Relaxed point defects in Li2TaNbO6 (R3)

Each is one defect in a periodic cell, named by the atoms that it adds and removes. Nearby atoms may have rearranged, and its site needn't be the most stable one. Unless it was free, the lattice is the bulk crystal's, which may come from another functional.

One interstitial H atom (HLi16Nb8O48Ta8, charge +1), loosely relaxed in HSE06:
81
Lattice="-5.1363 -8.8963 0 -10.2726 0 0 -5.1363 -2.9654 -9.2268" pbc="T T T"
Li -7.726 -7.438 -9.217
Li -10.276 -2.968 -9.204
Ta -17.966 -10.368 -8.557
Ta -15.466 -5.908 -8.583
Ta -12.874 -10.357 -8.55
Ta -10.271 -5.919 -8.542
O -8.311 -8.823 -7.653
O -16.347 -10.589 -7.608
O -13.522 -8.831 -7.645
O -16.393 -7.235 -7.608
O -11.286 -7.248 -7.625
O -13.772 -6.079 -7.617
O -8.639 -6.129 -7.607
O -10.929 -4.401 -7.626
O -5.788 -4.378 -7.639
O -13.882 -2.768 -7.633
O -8.721 -2.8 -7.626
O -11.279 -10.479 -7.484
Li -10.145 -8.795 -7.079
Li -15.43 -8.911 -6.955
Li -7.716 -4.431 -6.955
Li -12.827 -4.344 -6.982
Nb -12.938 -7.274 -6.334
Nb -7.69 -7.402 -6.221
Nb -10.262 -2.968 -6.224
Nb -5.121 -2.985 -6.211
H -11.758 -9.559 -6.136
O -11.877 -8.873 -5.418
O -14.781 -10.333 -5.29
O -9.619 -10.349 -5.276
O -16.97 -8.734 -5.299
O -9.371 -7.662 -5.339
O -14.481 -7.628 -5.309
O -12.186 -5.927 -5.274
O -7.054 -5.877 -5.296
O -14.396 -4.31 -5.3
O -9.264 -4.295 -5.302
O -11.935 -3.212 -5.32
O -6.785 -3.18 -5.296
Li -10.257 -5.953 -4.619
Li -5.142 -5.933 -4.562
Li -12.809 -1.504 -4.624
Li -7.78 -1.537 -4.469
Ta -15.414 -8.895 -3.921
Ta -10.232 -8.91 -3.92
Ta -12.838 -4.431 -3.909
Ta -7.701 -4.447 -3.927
O -10.935 -7.381 -3.062
O -13.767 -9.105 -3.007
O -8.623 -9.079 -2.977
O -5.781 -7.366 -3.013
O -13.843 -5.768 -3.007
O -8.71 -5.778 -3.014
O -6.067 -4.652 -2.993
O -11.196 -4.641 -2.997
O -8.348 -2.921 -3.011
O -3.212 -2.916 -2.999
O -11.283 -1.32 -3.001
O -6.139 -1.315 -3.014
Li -12.84 -7.41 -2.367
Li -10.257 -2.953 -2.382
Li -7.684 -7.376 -2.342
Li -5.139 -2.966 -2.346
Nb -10.272 -5.922 -1.628
Nb -5.126 -5.926 -1.61
Nb -7.694 -1.479 -1.603
Nb -2.567 -1.459 -1.601
O -12.192 -8.849 -0.679
O -14.41 -7.258 -0.684
O -9.278 -7.26 -0.698
O -11.929 -6.159 -0.717
O -6.791 -6.164 -0.696
O -9.637 -4.404 -0.68
O -4.498 -4.4 -0.676
O -11.849 -2.816 -0.673
O -6.7 -2.812 -0.689
O -9.36 -1.704 -0.703
O -4.219 -1.695 -0.695
O -7.044 -8.852 -0.65
Li -7.692 -4.464 -0.072
Li -10.24 0 -0.001

One interstitial H atom (HLi16Nb8O48Ta8, charge -1), loosely relaxed in HSE06:
81
Lattice="-5.1363 -8.8963 0 -10.2726 0 0 -5.1363 -2.9654 -9.2268" pbc="T T T"
Li -15.399 -11.845 -9.222
Li -17.96 -7.429 -9.222
Li -12.854 -7.422 -9.223
Li -5.132 -2.969 -9.076
Ta -17.991 -10.384 -8.522
Ta -12.83 -10.387 -8.524
Ta -15.406 -5.916 -8.524
Ta -10.274 -5.928 -8.544
O -8.337 -8.814 -7.651
O -8.745 -2.818 -7.655
O -16.335 -10.569 -7.617
O -11.239 -10.597 -7.573
O -13.498 -8.862 -7.624
O -16.396 -7.259 -7.625
O -11.25 -7.278 -7.633
O -13.738 -6.163 -7.647
O -8.626 -6.106 -7.623
O -10.948 -4.418 -7.628
O -5.748 -4.433 -7.581
O -13.829 -2.765 -7.578
Li -10.244 -8.953 -6.96
Li -15.406 -8.893 -6.974
Li -12.903 -4.438 -6.961
Li -7.667 -4.397 -6.971
Nb -12.824 -7.412 -6.233
Nb -7.709 -7.398 -6.23
Nb -10.278 -2.975 -6.232
Nb -5.136 -2.966 -6.038
O -9.564 -10.142 -5.426
O -14.279 -4.44 -5.422
O -6.98 -3.213 -5.432
O -14.774 -10.338 -5.301
O -11.848 -8.753 -5.3
O -16.972 -8.724 -5.301
O -14.48 -7.638 -5.31
O -9.346 -7.552 -5.294
O -12.139 -5.925 -5.291
O -7.037 -5.882 -5.301
O -9.333 -4.317 -5.289
O -11.932 -3.163 -5.308
Li -7.71 -10.363 -4.62
Li -15.383 -5.945 -4.624
Li -10.272 -5.932 -4.56
Li -7.718 -1.5 -4.622
H -5.138 -2.964 -4.355
Ta -10.258 -8.894 -3.959
Ta -12.846 -4.459 -3.96
Ta -7.714 -4.437 -3.958
Ta -15.41 -8.895 -3.935
O -13.771 -9.09 -3.001
O -8.622 -9.112 -3.01
O -10.907 -7.366 -3.029
O -5.788 -7.378 -3.008
O -13.853 -5.774 -3.016
O -8.71 -5.765 -3.03
O -11.201 -4.662 -3.026
O -6.099 -4.674 -2.99
O -8.342 -2.91 -3.015
O -3.177 -2.944 -3.001
O -11.262 -1.327 -3.009
O -6.138 -1.277 -2.999
Li -5.143 -2.972 -2.394
Li -12.816 -7.402 -2.344
Li -7.724 -7.397 -2.339
Li -10.272 -2.988 -2.342
Nb -10.271 -5.929 -1.621
Nb -5.137 -5.935 -1.613
Nb -7.706 -1.472 -1.612
Nb -2.556 -1.481 -1.612
O -7.05 -8.858 -0.676
O -12.201 -8.841 -0.678
O -14.416 -7.258 -0.674
O -9.263 -7.257 -0.714
O -6.788 -6.157 -0.685
O -11.925 -6.145 -0.715
O -9.626 -4.391 -0.714
O -4.492 -4.4 -0.697
O -11.827 -2.807 -0.681
O -6.695 -2.805 -0.699
O -9.35 -1.682 -0.682
O -4.214 -1.699 -0.699

One interstitial H atom (HLi16Nb8O48Ta8, atomic moments summing to 0.9 μB), loosely relaxed in HSE06:
81
Lattice="-5.1363 -8.8963 0 -10.2726 0 0 -5.1363 -2.9654 -9.2268" pbc="T T T"
Li -17.978 -7.428 -9.22
Li -10.263 -2.977 -9.214
Ta -17.967 -10.376 -8.555
Ta -12.874 -10.376 -8.565
Ta -15.431 -5.891 -8.554
Ta -10.278 -5.917 -8.536
O -13.54 -8.87 -7.672
O -8.317 -8.831 -7.653
O -16.342 -10.578 -7.613
O -16.401 -7.228 -7.61
O -11.282 -7.249 -7.634
O -8.645 -6.127 -7.603
O -13.785 -6.013 -7.645
O -10.926 -4.395 -7.628
O -5.814 -4.361 -7.642
O -13.869 -2.781 -7.627
O -8.724 -2.813 -7.637
O -11.266 -10.49 -7.511
Li -10.167 -8.794 -7.091
Li -15.419 -8.893 -6.965
Li -7.719 -4.427 -6.969
Li -12.819 -4.396 -6.939
Nb -12.939 -7.33 -6.326
Nb -7.69 -7.407 -6.226
Nb -10.269 -2.958 -6.222
Nb -5.122 -2.981 -6.217
H -11.766 -9.59 -6.091
O -11.853 -8.916 -5.37
O -9.615 -10.353 -5.277
O -14.76 -10.33 -5.292
O -16.982 -8.741 -5.297
O -9.371 -7.662 -5.341
O -14.526 -7.632 -5.311
O -7.057 -5.883 -5.292
O -12.156 -5.806 -5.262
O -14.421 -4.299 -5.288
O -9.269 -4.289 -5.298
O -11.928 -3.15 -5.316
O -6.792 -3.178 -5.295
Li -10.294 -5.955 -4.638
Li -5.131 -5.942 -4.577
Li -12.825 -1.509 -4.591
Li -7.771 -1.537 -4.466
Ta -12.803 -4.487 -3.953
Ta -15.407 -8.889 -3.926
Ta -10.238 -8.905 -3.919
Ta -7.703 -4.45 -3.931
O -10.938 -7.38 -3.062
O -13.761 -9.1 -3.005
O -8.623 -9.08 -2.993
O -5.781 -7.368 -3.009
O -13.844 -5.765 -2.999
O -8.703 -5.78 -3.012
O -11.18 -4.624 -2.971
O -6.07 -4.649 -2.992
O -8.349 -2.924 -3.008
O -3.191 -2.91 -3.022
O -11.269 -1.316 -3.006
O -6.13 -1.321 -2.994
Li -12.835 -7.405 -2.371
Li -5.105 -2.966 -2.361
Li -10.265 -2.945 -2.356
Li -7.688 -7.403 -2.33
Nb -10.267 -5.909 -1.628
Nb -5.127 -5.925 -1.614
Nb -7.693 -1.483 -1.606
Nb -2.569 -1.505 -1.627
O -12.192 -8.855 -0.676
O -7.056 -8.862 -0.681
O -14.411 -7.259 -0.68
O -9.279 -7.27 -0.716
O -11.925 -6.164 -0.715
O -6.789 -6.159 -0.701
O -9.629 -4.408 -0.672
O -4.493 -4.403 -0.674
O -11.844 -2.82 -0.685
O -6.71 -2.816 -0.683
O -9.372 -1.693 -0.72
O -4.228 -1.709 -0.704
Li -7.702 -4.468 -0.021
Li -10.264 -0.008 -0.019

One interstitial Na atom (Li16NaNb8O48Ta8, charge +1), relaxed in HSE06:
81
Lattice="-5.1363 -8.8963 0 -10.2726 0 0 -5.1363 -2.9654 -9.2268" pbc="T T T"
Li -12.829 -7.396 -9.173
Li -7.72 -7.42 -9.185
Li -10.259 -2.983 -9.176
Ta -17.932 -10.35 -8.544
Ta -12.888 -10.35 -8.542
Ta -15.417 -5.973 -8.539
Ta -10.274 -5.927 -8.401
O -16.319 -10.578 -7.582
O -11.193 -10.546 -7.634
O -8.342 -8.881 -7.584
O -13.5 -8.838 -7.591
O -16.418 -7.276 -7.594
O -13.799 -6.131 -7.575
O -5.824 -4.416 -7.642
O -13.811 -2.839 -7.646
O -8.69 -2.785 -7.585
O -11.285 -7.257 -7.533
O -8.627 -6.141 -7.519
O -10.917 -4.395 -7.529
Li -15.407 -8.894 -6.913
Li -10.269 -8.872 -6.928
Li -12.825 -4.461 -6.925
Li -7.72 -4.449 -6.921
Nb -5.126 -2.957 -6.43
Nb -12.872 -7.415 -6.179
Nb -7.678 -7.435 -6.18
Nb -10.261 -2.931 -6.177
O -9.692 -10.385 -5.265
O -14.732 -10.311 -5.255
O -16.971 -8.774 -5.253
O -11.867 -8.725 -5.255
O -9.36 -7.664 -5.282
O -14.523 -7.614 -5.26
O -12.218 -5.86 -5.277
O -7.054 -5.916 -5.255
O -9.24 -4.278 -5.273
O -14.418 -4.21 -5.26
O -11.899 -3.16 -5.26
O -6.709 -3.215 -5.266
Li -10.267 -5.932 -4.603
Li -5.141 -5.91 -4.565
Li -7.68 -1.492 -4.573
Li -2.58 -1.499 -4.572
Li -5.127 -2.948 -4.002
Ta -15.41 -8.895 -3.886
Ta -10.277 -8.875 -3.92
Ta -12.834 -4.454 -3.922
Ta -7.714 -4.449 -3.923
O -8.661 -9.115 -2.952
O -10.932 -7.366 -2.984
O -5.787 -7.381 -2.956
O -8.709 -5.784 -2.988
O -13.842 -5.743 -2.959
O -6.037 -4.664 -3.023
O -11.195 -4.644 -2.974
O -8.322 -2.939 -2.958
O -3.23 -2.895 -3.035
O -6.153 -1.351 -3.037
O -11.266 -1.326 -2.959
O -13.772 -9.093 -2.949
Li -12.84 -7.407 -2.331
Li -7.704 -7.414 -2.336
Li -10.268 -2.96 -2.332
Na -5.14 -2.971 -1.971
Nb -5.134 -5.958 -1.562
Nb -10.265 -5.921 -1.62
Nb -7.726 -1.465 -1.565
Nb -2.545 -1.464 -1.568
O -12.166 -8.836 -0.678
O -7.05 -8.828 -0.668
O -14.395 -7.277 -0.662
O -9.276 -7.256 -0.66
O -11.923 -6.144 -0.671
O -6.812 -6.129 -0.683
O -9.623 -4.402 -0.661
O -11.84 -2.834 -0.677
O -9.376 -1.701 -0.673
O -4.524 -4.465 -0.539
O -6.739 -2.745 -0.537
O -4.146 -1.697 -0.542
Li -15.408 -8.902 -0.108

One interstitial Na atom (Li16NaNb8O48Ta8, atomic moments summing to 0.9 μB), loosely relaxed in HSE06:
81
Lattice="-5.1363 -8.8963 0 -10.2726 0 0 -5.1363 -2.9654 -9.2268" pbc="T T T"
Li -12.825 -7.386 -9.169
Li -7.72 -7.427 -9.162
Li -10.271 -2.986 -9.182
Ta -17.909 -10.389 -8.561
Ta -15.387 -5.929 -8.57
Ta -12.885 -10.352 -8.543
Ta -10.312 -5.925 -8.407
O -16.307 -10.57 -7.567
O -11.195 -10.539 -7.627
O -8.336 -8.89 -7.596
O -13.5 -8.841 -7.59
O -16.425 -7.267 -7.606
O -13.798 -6.129 -7.563
O -5.841 -4.412 -7.618
O -13.813 -2.84 -7.635
O -8.682 -2.784 -7.578
O -11.276 -7.273 -7.51
O -8.63 -6.145 -7.539
O -10.91 -4.387 -7.511
Li -15.416 -8.873 -6.919
Li -10.241 -8.876 -6.928
Li -12.823 -4.459 -6.926
Li -7.732 -4.468 -6.921
Nb -5.137 -2.965 -6.439
Nb -12.873 -7.415 -6.179
Nb -7.661 -7.436 -6.238
Nb -10.258 -2.925 -6.175
O -9.678 -10.38 -5.273
O -14.725 -10.308 -5.254
O -16.965 -8.769 -5.271
O -11.869 -8.724 -5.257
O -9.355 -7.657 -5.302
O -14.526 -7.609 -5.262
O -12.218 -5.857 -5.272
O -7.062 -5.91 -5.267
O -9.243 -4.283 -5.279
O -14.421 -4.208 -5.254
O -11.898 -3.156 -5.254
O -6.71 -3.199 -5.257
Li -10.259 -5.942 -4.614
Li -5.156 -5.908 -4.579
Li -7.675 -1.478 -4.567
Li -2.575 -1.488 -4.582
Li -5.143 -2.923 -4.007
Ta -15.421 -8.89 -3.885
Ta -10.246 -8.869 -3.944
Ta -12.838 -4.45 -3.917
Ta -7.711 -4.46 -3.934
O -6.132 -1.33 -3.074
O -13.793 -9.076 -2.966
O -8.647 -9.109 -2.954
O -10.924 -7.366 -2.993
O -5.798 -7.373 -2.961
O -8.709 -5.785 -2.988
O -13.837 -5.749 -2.96
O -6.038 -4.659 -3.024
O -11.197 -4.637 -2.971
O -8.345 -2.952 -2.986
O -3.24 -2.898 -3.029
O -11.274 -1.329 -2.968
Li -12.826 -7.437 -2.32
Li -7.705 -7.411 -2.341
Li -10.258 -2.948 -2.316
Na -5.162 -2.961 -1.965
Nb -5.127 -5.957 -1.564
Nb -10.269 -5.927 -1.622
Nb -7.698 -1.485 -1.626
Nb -2.55 -1.47 -1.564
O -7.041 -8.833 -0.661
O -14.399 -7.282 -0.664
O -9.272 -7.267 -0.662
O -11.927 -6.137 -0.677
O -6.81 -6.129 -0.68
O -11.865 -2.849 -0.677
O -9.437 -1.749 -0.668
O -12.142 -8.819 -0.633
O -9.623 -4.435 -0.642
O -4.518 -4.471 -0.545
O -6.715 -2.768 -0.469
O -4.148 -1.686 -0.543
Li -15.379 -8.934 -0.149

One interstitial Zn atom (Li16Nb8O48Ta8Zn, charge +2), loosely relaxed in r2SCAN:
81
Lattice="-5.1363 -8.8963 0 -10.2726 0 0 -5.1363 -2.9654 -9.2268" pbc="T T T"
Li -12.837 -7.42 -9.163
Li -7.719 -7.432 -9.172
Li -5.121 -2.974 -9.17
Li -10.267 -2.949 -9.169
Ta -17.974 -10.379 -8.753
Ta -12.838 -10.344 -8.488
Ta -15.378 -5.951 -8.488
Ta -10.306 -5.945 -8.488
O -16.397 -10.602 -7.603
O -8.301 -8.899 -7.609
O -13.521 -8.829 -7.573
O -16.363 -7.275 -7.551
O -11.269 -7.301 -7.571
O -8.626 -6.15 -7.579
O -13.728 -6.112 -7.563
O -5.767 -4.393 -7.585
O -8.723 -2.802 -7.587
O -13.821 -2.741 -7.604
O -11.204 -10.54 -7.547
O -10.956 -4.433 -7.549
Li -10.24 -8.895 -6.955
Li -15.418 -8.926 -6.942
Li -12.857 -4.419 -6.94
Li -7.71 -4.44 -6.932
Li -18.002 -10.361 -6.34
Nb -12.836 -7.412 -6.183
Nb -7.716 -7.385 -6.221
Nb -10.248 -2.958 -6.218
Nb -5.145 -2.991 -6.22
O -14.769 -10.319 -5.266
O -9.477 -10.332 -5.282
O -17.048 -8.864 -5.279
O -11.831 -8.769 -5.255
O -14.517 -7.618 -5.263
O -9.353 -7.642 -5.269
O -12.168 -5.857 -5.262
O -7.036 -5.875 -5.274
O -14.393 -4.291 -5.263
O -9.276 -4.306 -5.272
O -6.802 -3.16 -5.279
O -11.996 -3.045 -5.281
Li -10.261 -5.932 -4.578
Li -5.14 -5.927 -4.578
Li -7.706 -1.495 -4.582
Zn -2.564 -1.476 -4.186
Ta -15.371 -8.867 -3.892
Ta -10.318 -8.881 -3.892
Ta -12.833 -4.492 -3.89
Ta -7.706 -4.445 -3.924
O -13.749 -9.089 -2.979
O -10.932 -7.366 -2.982
O -5.825 -7.359 -3.006
O -13.838 -5.793 -2.986
O -8.694 -5.791 -2.991
O -11.165 -4.624 -3
O -6.052 -4.633 -2.981
O -8.371 -2.921 -2.986
O -6.123 -1.371 -3.006
O -8.651 -9.098 -2.901
O -3.206 -2.948 -2.9
O -11.249 -1.31 -2.904
Li -12.836 -7.412 -2.426
Li -7.709 -7.422 -2.311
Li -10.28 -2.96 -2.306
Li -5.129 -2.971 -2.308
Nb -10.22 -5.904 -1.599
Nb -5.177 -5.9 -1.599
Nb -7.709 -1.537 -1.598
Nb -2.564 -1.483 -1.414
O -12.135 -8.851 -0.725
O -14.435 -7.304 -0.721
O -11.947 -6.092 -0.729
O -6.821 -6.133 -0.654
O -9.356 -1.69 -0.651
O -7.018 -8.836 -0.583
O -9.272 -7.259 -0.645
O -9.592 -4.376 -0.648
O -4.488 -4.401 -0.647
O -11.844 -2.852 -0.582
O -6.698 -2.845 -0.643
O -4.249 -1.669 -0.588

One interstitial Zn atom (Li16Nb8O48Ta8Zn, charge +2), relaxed in HSE06:
81
Lattice="-5.1363 -8.8963 0 -10.2726 0 0 -5.1363 -2.9654 -9.2268" pbc="T T T"
Li -15.404 -11.846 -9.181
Li -12.837 -7.419 -9.174
Li -7.716 -7.432 -9.183
Li -15.391 -2.974 -9.181
Ta -17.974 -10.379 -8.751
Ta -12.838 -10.342 -8.485
Ta -15.379 -5.95 -8.484
Ta -10.307 -5.943 -8.484
O -16.41 -10.613 -7.596
O -8.284 -8.905 -7.605
O -13.505 -8.832 -7.568
O -11.278 -7.284 -7.567
O -8.638 -6.167 -7.57
O -13.741 -6.125 -7.557
O -5.747 -4.394 -7.579
O -8.732 -2.785 -7.581
O -13.826 -2.725 -7.599
O -11.217 -10.555 -7.538
O -16.373 -7.256 -7.547
O -10.936 -4.437 -7.544
Li -15.421 -8.922 -6.958
Li -10.238 -8.896 -6.97
Li -12.854 -4.417 -6.956
Li -7.707 -4.44 -6.944
Li -17.997 -10.364 -6.352
Nb -12.835 -7.41 -6.189
Nb -7.718 -7.391 -6.22
Nb -10.25 -2.954 -6.218
Nb -5.14 -2.99 -6.219
O -14.787 -10.329 -5.263
O -9.497 -10.339 -5.278
O -17.042 -8.843 -5.274
O -11.828 -8.747 -5.253
O -9.341 -7.655 -5.268
O -14.5 -7.633 -5.262
O -12.188 -5.87 -5.257
O -7.058 -5.888 -5.268
O -14.391 -4.271 -5.26
O -9.273 -4.283 -5.268
O -6.781 -3.176 -5.275
O -11.98 -3.066 -5.276
Li -10.259 -5.93 -4.589
Li -5.139 -5.928 -4.589
Li -7.703 -1.495 -4.593
Zn -2.565 -1.48 -4.191
Ta -15.372 -8.866 -3.892
Ta -10.315 -8.88 -3.892
Ta -12.833 -4.492 -3.891
Ta -7.705 -4.445 -3.923
O -13.763 -9.101 -2.972
O -10.914 -7.368 -2.979
O -5.804 -7.362 -3
O -13.844 -5.775 -2.98
O -8.701 -5.773 -2.985
O -11.18 -4.639 -2.991
O -6.066 -4.648 -2.973
O -8.351 -2.925 -2.981
O -6.132 -1.35 -3.001
O -8.661 -9.11 -2.895
O -3.19 -2.949 -2.901
O -11.26 -1.295 -2.901
Li -12.835 -7.411 -2.44
Li -7.706 -7.42 -2.327
Li -10.278 -2.958 -2.323
Li -5.128 -2.966 -2.325
Nb -10.217 -5.906 -1.601
Nb -5.177 -5.897 -1.6
Nb -7.709 -1.536 -1.6
Nb -2.565 -1.482 -1.42
O -12.157 -8.86 -0.72
O -14.433 -7.281 -0.716
O -11.929 -6.108 -0.726
O -6.803 -6.147 -0.65
O -7.039 -8.845 -0.578
O -9.268 -7.237 -0.642
O -9.614 -4.386 -0.643
O -4.507 -4.41 -0.643
O -11.841 -2.828 -0.578
O -6.695 -2.823 -0.641
O -9.338 -1.706 -0.649
O -4.232 -1.685 -0.585

One interstitial Zn atom (Li16Nb8O48Ta8Zn, charge +1, atomic moments summing to 0.9 μB), loosely relaxed in HSE06:
81
Lattice="-5.1363 -8.8963 0 -10.2726 0 0 -5.1363 -2.9654 -9.2268" pbc="T T T"
Li -12.838 -7.412 -9.15
Li -7.714 -7.412 -9.187
Li -15.383 -2.976 -9.178
Li -10.251 -2.996 -9.225
Ta -17.97 -10.377 -8.744
Ta -12.833 -10.352 -8.493
Ta -15.443 -5.962 -8.514
Ta -10.287 -5.911 -8.504
O -16.408 -10.609 -7.591
O -13.509 -8.851 -7.579
O -8.289 -8.914 -7.597
O -11.287 -7.288 -7.586
O -8.639 -6.172 -7.556
O -13.748 -6.14 -7.57
O -5.742 -4.393 -7.568
O -8.728 -2.801 -7.594
O -13.821 -2.727 -7.594
O -11.215 -10.554 -7.532
O -16.365 -7.283 -7.506
O -10.949 -4.434 -7.53
Li -10.254 -8.878 -6.96
Li -12.872 -4.437 -6.97
Li -7.701 -4.448 -6.959
Li -15.404 -8.923 -6.938
Li -17.991 -10.375 -6.34
Nb -12.835 -7.376 -6.238
Nb -7.712 -7.396 -6.216
Nb -10.254 -2.956 -6.226
Nb -5.138 -2.988 -6.218
O -14.772 -10.33 -5.28
O -9.499 -10.342 -5.277
O -17.048 -8.849 -5.267
O -11.829 -8.734 -5.278
O -9.345 -7.65 -5.273
O -14.492 -7.642 -5.276
O -12.19 -5.853 -5.264
O -7.056 -5.888 -5.261
O -14.394 -4.27 -5.258
O -9.273 -4.283 -5.269
O -6.785 -3.175 -5.273
O -11.973 -3.055 -5.272
Li -12.828 -10.371 -4.602
Li -15.401 -5.943 -4.6
Li -10.266 -5.931 -4.596
Zn -2.573 -1.452 -4.16
Ta -15.354 -8.871 -3.901
Ta -10.339 -8.868 -3.903
Ta -12.831 -4.483 -3.889
Ta -7.704 -4.44 -3.918
O -13.744 -9.092 -2.974
O -10.941 -7.351 -2.989
O -5.795 -7.364 -3.008
O -13.843 -5.77 -2.981
O -8.7 -5.776 -2.99
O -11.179 -4.638 -2.985
O -6.067 -4.638 -2.968
O -8.365 -2.927 -2.98
O -6.146 -1.352 -3.013
O -8.708 -9.058 -2.907
O -3.19 -2.947 -2.915
O -11.207 -1.31 -2.933
Li -12.843 -7.407 -2.442
Li -7.698 -7.422 -2.331
Li -10.3 -2.958 -2.289
Li -5.109 -2.933 -2.291
Nb -10.21 -5.913 -1.603
Nb -5.184 -5.899 -1.602
Nb -7.712 -1.543 -1.597
Nb -2.542 -1.433 -1.459
O -12.156 -8.862 -0.712
O -14.427 -7.283 -0.714
O -9.271 -7.255 -0.65
O -11.926 -6.109 -0.717
O -6.81 -6.136 -0.656
O -6.987 -8.797 -0.597
O -9.592 -4.411 -0.641
O -4.507 -4.439 -0.628
O -6.721 -2.839 -0.641
O -4.298 -1.75 -0.595
O -9.334 -1.699 -0.645
O -11.807 -2.886 -0.523

One interstitial Be atom (BeLi16Nb8O48Ta8, charge +2), loosely relaxed in r2SCAN:
81
Lattice="-5.1363 -8.8963 0 -10.2726 0 0 -5.1363 -2.9654 -9.2268" pbc="T T T"
Li -15.448 -11.832 -9.204
Li -12.886 -7.368 -9.207
Li -7.704 -7.391 -9.188
Li -5.131 -2.977 -9.152
Ta -17.995 -10.371 -8.649
Ta -12.84 -10.334 -8.518
Ta -15.409 -5.931 -8.515
Ta -10.312 -5.934 -8.491
O -16.396 -10.592 -7.574
O -11.219 -10.55 -7.566
O -8.336 -8.901 -7.555
O -13.544 -8.841 -7.561
O -16.411 -7.26 -7.6
O -11.273 -7.297 -7.583
O -13.753 -6.128 -7.605
O -8.637 -6.13 -7.595
O -5.782 -4.385 -7.595
O -13.82 -2.762 -7.562
O -8.71 -2.813 -7.595
O -10.965 -4.415 -7.546
Li -15.47 -8.896 -6.962
Li -12.883 -4.449 -7.045
Li -10.254 -8.907 -6.902
Li -7.683 -4.464 -6.926
Nb -12.837 -7.451 -6.222
Nb -7.713 -7.379 -6.206
Nb -5.164 -2.971 -6.196
Nb -10.188 -2.945 -6.247
Li -18.044 -10.297 -6.045
O -14.75 -10.306 -5.289
O -9.589 -10.31 -5.303
O -16.989 -8.781 -5.302
O -11.849 -8.735 -5.251
O -14.52 -7.573 -5.258
O -9.364 -7.624 -5.273
O -12.157 -5.84 -5.312
O -7.05 -5.847 -5.281
O -9.294 -4.301 -5.258
O -6.822 -3.157 -5.274
O -14.41 -4.3 -5.246
O -11.957 -2.962 -5.182
Li -10.254 -5.957 -4.574
Li -5.194 -5.899 -4.585
Li -7.697 -1.474 -4.548
Ta -12.855 -4.618 -3.954
Ta -10.224 -8.915 -3.889
Ta -15.389 -8.81 -3.945
Ta -7.714 -4.442 -3.901
Be -12.239 -2.149 -3.913
O -3.078 -2.873 -3.054
O -13.783 -9.088 -2.99
O -10.918 -7.378 -2.993
O -5.833 -7.363 -2.973
O -13.843 -5.825 -2.953
O -8.696 -5.784 -2.98
O -11.197 -4.651 -3.008
O -6.045 -4.64 -2.986
O -8.375 -2.915 -2.977
O -11.273 -1.367 -3.029
O -6.12 -1.354 -3
O -8.619 -9.083 -2.898
Li -12.81 -7.468 -2.36
Li -5.1 -2.968 -2.368
Li -7.724 -7.405 -2.341
Li -10.243 -2.996 -2.228
Nb -10.27 -5.927 -1.605
Nb -5.183 -5.9 -1.563
Nb -7.709 -1.505 -1.602
Nb -2.606 -1.423 -1.467
O -12.177 -8.825 -0.708
O -14.464 -7.279 -0.659
O -11.964 -6.106 -0.695
O -9.631 -4.373 -0.68
O -4.483 -4.37 -0.671
O -9.368 -1.679 -0.667
O -7.008 -8.806 -0.621
O -9.285 -7.262 -0.638
O -6.843 -6.093 -0.638
O -11.852 -2.801 -0.645
O -6.708 -2.818 -0.639
O -4.263 -1.661 -0.621

One interstitial Be atom (BeLi16Nb8O48Ta8, charge +2), loosely relaxed in HSE06:
81
Lattice="-5.1363 -8.8963 0 -10.2726 0 0 -5.1363 -2.9654 -9.2268" pbc="T T T"
Li -15.446 -11.833 -9.217
Li -12.884 -7.368 -9.219
Li -7.702 -7.39 -9.2
Li -5.129 -2.977 -9.164
Ta -17.994 -10.371 -8.643
Ta -12.838 -10.332 -8.517
Ta -15.409 -5.929 -8.513
Ta -10.311 -5.929 -8.489
O -16.408 -10.603 -7.565
O -11.233 -10.565 -7.559
O -13.526 -8.844 -7.56
O -11.281 -7.278 -7.58
O -16.42 -7.24 -7.597
O -13.766 -6.139 -7.597
O -8.65 -6.144 -7.587
O -5.763 -4.386 -7.591
O -8.72 -2.796 -7.591
O -13.827 -2.746 -7.555
O -8.32 -8.905 -7.55
O -10.947 -4.417 -7.542
Li -12.882 -4.447 -7.055
Li -15.471 -8.892 -6.981
Li -10.254 -8.905 -6.919
Li -7.68 -4.463 -6.94
Nb -12.835 -7.454 -6.229
Nb -7.712 -7.38 -6.208
Nb -5.161 -2.971 -6.196
Nb -10.188 -2.94 -6.244
Li -18.046 -10.294 -6.051
O -14.764 -10.314 -5.288
O -9.613 -10.318 -5.299
O -16.982 -8.758 -5.301
O -11.849 -8.712 -5.252
O -14.503 -7.59 -5.259
O -9.348 -7.639 -5.27
O -12.178 -5.85 -5.307
O -7.069 -5.858 -5.276
O -9.291 -4.279 -5.255
O -6.804 -3.173 -5.27
O -14.407 -4.281 -5.242
O -11.945 -2.978 -5.172
Li -10.252 -5.957 -4.584
Li -5.194 -5.899 -4.598
Li -7.693 -1.473 -4.558
Ta -12.855 -4.618 -3.951
Ta -10.225 -8.913 -3.888
Ta -15.387 -8.809 -3.945
Ta -7.714 -4.442 -3.901
Be -12.236 -2.157 -3.907
O -3.064 -2.876 -3.051
O -13.796 -9.1 -2.984
O -10.9 -7.381 -2.988
O -5.815 -7.368 -2.969
O -13.851 -5.808 -2.952
O -8.703 -5.767 -2.974
O -11.21 -4.669 -2.999
O -6.06 -4.654 -2.977
O -8.354 -2.919 -2.972
O -11.283 -1.355 -3.028
O -6.129 -1.333 -2.995
O -8.634 -9.096 -2.893
Li -12.808 -7.466 -2.373
Li -7.723 -7.404 -2.357
Li -5.107 -2.965 -2.381
Li -10.24 -2.996 -2.243
Nb -10.267 -5.928 -1.606
Nb -5.18 -5.9 -1.565
Nb -7.71 -1.504 -1.605
Nb -2.604 -1.424 -1.473
O -12.197 -8.834 -0.702
O -14.459 -7.257 -0.654
O -11.945 -6.123 -0.69
O -9.65 -4.383 -0.675
O -4.503 -4.381 -0.666
O -9.351 -1.694 -0.664
O -7.029 -8.817 -0.616
O -9.282 -7.242 -0.635
O -6.824 -6.11 -0.636
O -11.848 -2.78 -0.641
O -6.707 -2.795 -0.635
O -4.245 -1.678 -0.623
